Relaxed surfaces of La2CeYTi2O10 (Pm)

Miller indices refer to the conventional cell with roughly a = 6.1 Å, b = 3.8 Å, c = 9.9 Å, beta = 92.5°. A slab's termination, or an adsorbate's site, needn't be the most stable one. Unless it was free, the lattice is the bulk crystal's, which may come from another functional.

A (001) slab (2 Ce, 4 La, 20 O, 4 Ti and 2 Y atoms, net moment 1.9 μB), relaxed in PBEsol with the first 14 atoms held:
32
Lattice="3.8054 0 0 0 6.1352 0 0 0 33.6083" pbc="T T F"
O 1.903 0.853 12.768
O 0 3.834 12.852
O 0 1.395 14.38
Ti 1.903 0.926 14.643
O 1.903 5.351 15.167
La 0 3.758 15.265
O 1.903 2.408 15.889
O 0 3.733 17.72
O 0 0.834 18.189
Ce 1.903 2.42 18.317
Ti 0 5.317 18.868
O 1.903 4.802 19.115
O 1.903 2.262 20.62
O 0 5.604 20.728
O 0 3.996 7.984
O 0 1.164 8.229
Ce 1.903 2.807 8.492
Ti 0 5.659 8.952
O 1.903 5.189 9.232
O 1.903 2.638 10.719
O 0 5.996 10.823
La 1.903 4.829 11.698
Y 0 1.791 11.993
La 1.903 4.435 21.576
Y 0 1.397 21.892
O 1.903 0.448 22.67
O 0 3.456 22.779
O 0 1.008 24.26
Ti 1.903 0.58 24.56
La 0 3.376 25.097
O 1.903 5.024 25.182
O 1.903 2.134 25.643
